Relaxed surfaces of HfRe2N6 (C2/c)

Miller indices refer to the conventional cell with roughly a = 10.6 Å, b = 9.4 Å, c = 5.8 Å, beta = 110.2°. A slab's termination, or an adsorbate's site, needn't be the most stable one. Unless it was free, the lattice is the bulk crystal's, which may come from another functional.

A (110) slab (4 Hf, 24 N and 8 Re atoms), relaxed in r2SCAN+rVV10 with the first 18 atoms held:
36
Lattice="6.0192 0 0 1.8984 6.7775 0 0 0 30.1185" pbc="T T F"
N 2.631 1.316 11.891
Hf 3.403 6.237 12.243
N 2.759 4.212 12.325
N 5.64 0.281 12.979
Re 2.596 2.666 13.095
N 1.005 2.677 14.008
N 4.014 2.462 14.234
Re 5.605 1.549 14.268
N 4.047 6.254 14.269
N 5.769 0.856 15.849
N 5.802 4.648 15.884
Re 4.211 5.561 15.851
N 2.792 4.432 16.111
Re 7.22 4.444 17.024
N 2.277 0.052 17.14
N 1.038 2.898 17.794
Hf 0.394 0.873 17.876
N 7.185 5.794 18.228
N 1.982 6.088 7.603
N 3.9 4.393 8.899
Re 2.244 5.251 9.024
N 6.846 4.074 9.249
Re 5.238 4.095 10.082
N 2.192 6.48 10.429
N 5.01 2.506 10.791
Hf 4.595 0.501 11.236
N 5.22 5.496 11.274
N 4.596 1.614 18.844
Hf 5.221 6.609 18.883
N 4.806 4.604 19.328
N 1.604 0.63 19.689
Re 4.578 3.014 20.037
N 2.969 3.036 20.87
Re 1.553 1.859 21.095
N 5.916 2.717 21.219
N 1.815 1.022 22.516

A (110) slab (6 Hf, 36 N and 12 Re atoms), relaxed in r2SCAN+rVV10 with the first 24 atoms held:
54
Lattice="6.0192 0 0 1.8984 6.7775 0 0 0 36.8878" pbc="T T F"
N 4.014 2.462 14.234
Re 5.605 1.549 14.268
N 4.047 6.254 14.269
N 5.769 0.856 15.849
N 5.802 4.648 15.884
Re 4.211 5.561 15.851
N 2.792 4.432 16.111
Re 7.22 4.444 17.024
N 2.277 0.052 17.14
N 1.038 2.898 17.794
Hf 0.394 0.873 17.876
N 7.185 5.794 18.228
N 4.529 1.649 18.66
Hf 5.302 6.569 19.012
N 4.657 4.544 19.094
N 1.519 0.613 19.748
Re 4.494 2.998 19.864
N 2.903 3.01 20.777
Re 1.484 1.881 21.037
N 5.913 2.794 21.004
N 5.946 6.586 21.039
N 1.648 1.188 22.618
Re 6.109 5.893 22.62
N 1.681 4.98 22.653
N 2.014 6.06 7.584
N 3.913 4.352 8.885
Re 2.262 5.217 9.004
N 6.864 4.039 9.213
Re 5.262 4.058 10.057
N 2.202 6.442 10.419
N 5.045 2.474 10.773
Hf 4.62 0.477 11.264
N 5.259 5.459 11.254
N 2.644 1.291 11.891
Hf 3.449 6.182 12.164
N 2.793 4.167 12.302
N 5.648 0.246 13.002
Re 2.598 2.639 13.084
N 0.986 2.672 13.975
N 4.709 4.77 22.913
Re 3.097 4.803 23.804
N 4.167 0.418 23.885
N 2.902 3.275 24.585
Hf 2.247 1.26 24.724
N 3.051 6.152 24.997
Hf 5.196 0.187 25.624
N 6.455 1.983 25.634
N 6.67 4.968 26.115
N 3.493 1.001 26.469
Re 6.452 3.384 26.831
N 4.85 3.403 27.675
Re 3.433 2.225 27.884
N 1.782 3.09 28.002
N 3.681 1.382 29.304

A (100) slab (6 Hf, 36 N and 12 Re atoms), relaxed in r2SCAN+rVV10:
54
Lattice="6.0192 0 0 0 9.3468 0 0 0 31.9128" pbc="T T F"
N 1.968 0.466 7.466
N 4.978 8.881 7.466
N 5.78 2.267 7.661
N 2.771 7.08 7.661
Re 0.226 0.716 8.074
Re 3.235 8.631 8.074
N 0.224 0.568 9.99
N 3.234 8.779 9.99
Hf 4.583 0.552 11.145
Hf 1.574 8.794 11.145
N 2.561 0.869 12.235
N 5.571 8.478 12.235
N 0.861 4.484 12.325
N 3.871 4.862 12.325
N 5.071 2.257 12.365
N 2.062 7.09 12.365
Re 5.267 3.871 12.96
Re 2.257 5.476 12.96
Re 2.525 0.839 14.044
Re 5.535 8.508 14.044
N 0.932 0.161 14.63
N 3.941 9.186 14.63
N 2.7 2.437 14.664
N 5.709 6.909 14.664
N 5.237 3.948 14.776
N 2.227 5.399 14.776
Hf 3.403 3.97 15.956
Hf 0.394 5.377 15.956
N 1.57 3.948 17.137
N 4.579 5.399 17.137
N 4.107 2.437 17.249
N 1.097 6.909 17.249
N 5.875 0.161 17.283
N 2.865 9.186 17.283
Re 4.281 0.839 17.869
Re 1.271 8.508 17.869
Re 1.539 3.871 18.953
Re 4.549 5.476 18.953
N 1.735 2.257 19.548
N 4.744 7.09 19.548
N 5.945 4.484 19.588
N 2.936 4.862 19.588
N 4.245 0.869 19.677
N 1.236 8.478 19.677
Hf 2.223 0.552 20.767
Hf 5.233 8.794 20.767
N 0.563 0.568 21.923
N 3.573 8.779 21.923
Re 0.561 0.716 23.839
Re 3.571 8.631 23.839
N 1.026 2.267 24.252
N 4.036 7.08 24.252
N 4.838 0.466 24.447
N 1.829 8.881 24.447
